Relaxed structures: Pnma SrZnO2(001) on P42/mnm TiO2(110)

2 cells of SrZnO2(001) on 2 of TiO2(110), with [100] along [001]; the film is strained by +2.1% and −2.7% in the plane and +0.4% along its normal. The learned potential PET-MAD placed the film on the substrate, for up to three pairs of terminations. DFT then relaxed up to 6 Å on each side of the interface, with the rest of the substrate held and the rest of the film rigid, and the same atoms of each slab alone.

The interface (80 O, 16 Sr, 24 Ti and 16 Zn atoms), relaxed in r2SCAN+rVV10:
136
Lattice="5.9148 0 0 0 6.4877 0 0 0 56" pbc="T T F"
O 0.01 6.484 7.446
O 2.968 6.484 7.446
Ti 1.497 0.003 8.507
Ti 4.454 0.003 8.507
O 1.484 2.026 8.573
O 4.441 2.026 8.573
O 1.485 4.46 8.579
O 4.442 4.46 8.579
Ti 0.004 3.245 8.901
Ti 2.961 3.245 8.901
O 0 0.003 9.984
O 2.958 0.003 9.984
O 0 3.242 10.698
O 2.957 3.242 10.698
Ti 0.012 6.487 11.836
Ti 2.969 6.487 11.836
O 1.478 1.298 11.945
O 4.436 1.298 11.945
O 1.478 5.187 11.944
O 4.435 5.187 11.944
Ti 1.478 3.243 12.056
Ti 4.436 3.243 12.056
O 0 3.244 13.232
O 2.957 3.244 13.232
O 0 0 13.936
O 2.957 0 13.936
Ti 1.479 0 15.206
Ti 4.436 0 15.206
O 1.479 1.974 15.206
O 4.436 1.974 15.206
Ti 0 3.244 15.206
Ti 2.957 3.244 15.206
O 1.479 4.514 15.206
O 4.436 4.514 15.206
O 0 0 16.476
O 2.957 0 16.476
O 0 3.244 17.18
O 2.957 3.244 17.18
Ti 0 0 18.45
Ti 2.957 0 18.45
O 1.479 1.27 18.45
O 4.436 1.27 18.45
Ti 1.479 3.244 18.45
Ti 4.436 3.244 18.45
O 1.479 5.218 18.45
O 4.436 5.218 18.45
O 0 3.244 19.72
O 2.957 3.244 19.72
O 0 0 20.424
O 2.957 0 20.424
Ti 4.431 0.041 21.589
Ti 1.376 0.036 21.718
Ti 2.943 3.297 21.744
O 1.458 4.51 21.657
O 4.446 4.506 21.666
O 1.494 1.964 21.75
O 4.411 1.963 21.763
Ti 0.005 3.276 21.777
O 2.972 6.338 22.894
O 0.003 6.463 22.963
O 0.006 3.338 23.713
O 2.909 3.454 23.714
Ti 2.988 6.406 24.651
O 4.398 1.188 24.816
Ti 4.406 3.247 24.826
O 1.604 1.293 24.858
Ti 0.119 0.27 25.135
O 1.416 5.32 25.051
Ti 1.477 3.416 25.406
O 4.277 5.257 25.473
O 3.094 2.79 26.189
O 5.71 2.996 26.206
O 0.251 0.591 27.006
O 1.534 4.159 27.296
Sr 3.902 0.986 27.94
Zn 0.84 2.447 27.983
Sr 3.881 4.188 28.007
Zn 0.916 5.702 28.116
O 2.391 2.414 29.305
O 2.483 5.87 29.308
O 5.337 2.484 29.379
O 5.4 5.716 29.483
Sr 1.004 0.873 30.735
Zn 3.869 2.477 30.69
Sr 1.04 4.103 30.708
Zn 3.907 5.768 30.721
O 3.526 4.113 31.723
O 3.591 0.883 31.794
O 0.737 2.498 32.645
O 0.737 5.742 32.645
Zn 0.381 0.876 33.691
Sr 3.26 2.493 33.686
Zn 0.381 4.12 33.691
Sr 3.26 5.737 33.686
O 4.803 0.862 34.946
O 4.803 4.105 34.946
O 1.844 0.865 35.13
O 1.844 4.109 35.13
Zn 3.337 0.875 36.385
Sr 0.302 2.494 36.392
Zn 3.337 4.119 36.385
Sr 0.302 5.738 36.392
O 3.695 2.496 37.432
O 3.695 5.74 37.432
O 0.603 0.856 38.325
O 0.603 4.1 38.325
Sr 4.003 0.861 39.366
Zn 0.966 2.476 39.371
Sr 4.003 4.105 39.366
Zn 0.966 5.72 39.371
O 2.46 2.49 40.623
O 2.46 5.733 40.623
O 5.419 2.486 40.815
O 5.419 5.729 40.815
Sr 1.045 0.86 42.072
Zn 3.923 2.477 42.065
Sr 1.045 4.104 42.072
Zn 3.923 5.721 42.065
O 3.559 0.857 43.112
O 3.559 4.101 43.112
O 0.753 2.482 43.983
O 0.753 5.726 43.983
Zn 0.294 0.859 44.973
Zn 0.294 4.103 44.973
Sr 3.137 2.483 45.09
Sr 3.137 5.727 45.09
O 4.709 0.86 46.173
O 4.709 4.104 46.173
O 1.646 0.861 46.566
O 1.646 4.105 46.566
Sr 0.011 2.482 47.58
Sr 0.011 5.726 47.58
Zn 3.127 0.861 47.868
Zn 3.127 4.105 47.868
O 3.707 2.483 48.566
O 3.707 5.727 48.566

The strained slab of Pnma SrZnO2(001) alone (32 O, 16 Sr and 16 Zn atoms), relaxed in r2SCAN+rVV10:
64
Lattice="5.9148 0 0 0 6.4877 0 0 0 34.56" pbc="T T F"
O 0.567 0.873 6.587
O 0.567 4.116 6.587
Zn 1.153 2.494 7.293
Zn 1.153 5.738 7.293
Sr 4.279 0.872 7.575
Sr 4.279 4.116 7.575
O 2.65 2.494 8.584
O 2.65 5.738 8.584
O 5.502 2.494 8.978
O 5.502 5.738 8.978
Sr 1.159 0.873 10.076
Sr 1.159 4.117 10.076
Zn 4.008 2.494 10.187
Zn 4.008 5.737 10.187
O 3.537 0.871 11.171
O 3.537 4.115 11.171
O 0.735 2.496 12.046
O 0.735 5.74 12.046
Zn 0.378 0.875 13.091
Sr 3.257 2.492 13.086
Zn 0.378 4.118 13.091
Sr 3.257 5.736 13.086
O 4.8 0.86 14.346
O 4.8 4.104 14.346
O 1.841 0.863 14.531
O 1.841 4.107 14.531
Zn 3.335 0.873 15.786
Sr 0.299 2.492 15.792
Zn 3.335 4.117 15.786
Sr 0.299 5.736 15.792
O 3.693 2.495 16.833
O 3.693 5.739 16.833
O 0.601 0.855 17.726
O 0.601 4.098 17.726
Sr 4 0.86 18.766
Zn 0.963 2.474 18.771
Sr 4 4.103 18.766
Zn 0.963 5.718 18.771
O 2.457 2.488 20.023
O 2.457 5.732 20.023
O 5.417 2.484 20.215
O 5.417 5.728 20.215
Sr 1.043 0.858 21.473
Zn 3.92 2.475 21.466
Sr 1.043 4.102 21.473
Zn 3.92 5.719 21.466
O 3.557 0.856 22.512
O 3.557 4.099 22.512
O 0.75 2.481 23.383
O 0.75 5.724 23.383
Zn 0.292 0.858 24.373
Zn 0.292 4.101 24.373
Sr 3.134 2.481 24.491
Sr 3.134 5.725 24.491
O 4.707 0.858 25.574
O 4.707 4.102 25.574
O 1.643 0.86 25.966
O 1.643 4.104 25.966
Sr 0.008 2.48 26.98
Sr 0.008 5.724 26.98
Zn 3.124 0.86 27.269
Zn 3.124 4.103 27.269
O 3.705 2.481 27.966
O 3.705 5.725 27.966
